Relaxed surfaces of Sr2MgSe3 (Cmc21)

Miller indices refer to the conventional cell with roughly a = 17.8 Å, b = 6.3 Å, c = 6.1 Å. A slab's termination, or an adsorbate's site, needn't be the most stable one. Unless it was free, the lattice is the bulk crystal's, which may come from another functional.

A (100) slab (4 Mg, 12 Se and 8 Sr atoms), relaxed in r2SCAN+rVV10:
24
Lattice="6.1851 0 0 0 6.1839 0 0 0 30.1077" pbc="T T F"
Sr 3.104 1.53 7.767
Se 0.018 1.551 7.848
Se 3.111 4.632 7.848
Sr 0.012 4.654 7.767
Se 3.266 1.678 10.644
Mg 5.901 1.898 10.592
Mg 2.808 4.286 10.592
Se 0.174 4.506 10.644
Se 0.029 1.548 13.384
Se 3.122 4.636 13.384
Sr 3.113 1.531 13.574
Sr 0.02 4.652 13.574
Sr 0.02 1.561 16.533
Sr 3.113 4.623 16.533
Se 3.122 1.544 16.723
Se 0.029 4.64 16.723
Mg 2.808 1.194 19.516
Se 0.174 1.414 19.463
Se 3.266 4.77 19.463
Mg 5.901 4.99 19.516
Se 3.111 1.541 22.26
Sr 0.012 1.562 22.34
Se 0.018 4.643 22.26
Sr 3.104 4.622 22.34

A (001) slab (4 Mg, 12 Se and 8 Sr atoms), relaxed in r2SCAN+rVV10 with the first 12 atoms held:
24
Lattice="6.1839 0 0 3.092 8.8439 0 0 0 25.1509" pbc="T T F"
Mg 1.917 0 10.793
Se 1.551 2.761 11.117
Sr 4.656 2.932 11.108
Sr 7.748 5.912 11.108
Se 4.643 6.083 11.117
Se 4.509 0 11.266
Mg 4.267 0 13.885
Se 4.633 2.761 14.209
Sr 1.528 2.932 14.201
Sr 4.62 5.912 14.201
Se 7.725 6.083 14.209
Se 1.675 0 14.358
Se 4.684 2.689 7.987
Se 7.776 6.155 7.987
Sr 1.575 2.956 8.076
Sr 4.667 5.888 8.076
Se 1.743 0 8.208
Mg 4.369 0 8.551
Mg 2.037 0 16.88
Se 4.624 0 16.894
Se 1.618 2.756 17.334
Sr 4.714 2.909 17.299
Sr 7.806 5.935 17.299
Se 4.71 6.088 17.334

A (110) slab (4 Mg, 12 Se and 8 Sr atoms), relaxed in r2SCAN+rVV10 with the first 8 atoms held:
24
Lattice="6.1851 0 0 0 9.3688 0 0 0 26.0472" pbc="T T F"
Se 3.12 2.094 11.715
Sr 0.018 2.263 11.681
Mg 2.795 8.736 12.281
Se 0.176 8.816 12.51
Se 3.12 6.25 13.537
Sr 0.018 6.097 13.616
Se 0.027 3.118 14.644
Sr 3.111 3.272 14.565
Se 3.103 3.978 7.626
Sr 0.009 3.874 7.792
Sr 3.097 1.193 8.732
Se 0.016 0.998 8.76
Se 3.26 7.885 9.891
Mg 5.83 8.052 10.149
Sr 3.106 5.03 10.526
Se 0.023 5.255 10.504
Se 3.288 0.525 15.716
Mg 5.886 0.475 16.103
Sr 3.056 7.063 16.469
Se 6.168 7.187 16.492
Sr 6.133 4.252 17.511
Se 3.07 4.249 17.587
Mg 2.568 1.775 17.784
Se 0.21 1.381 18.442
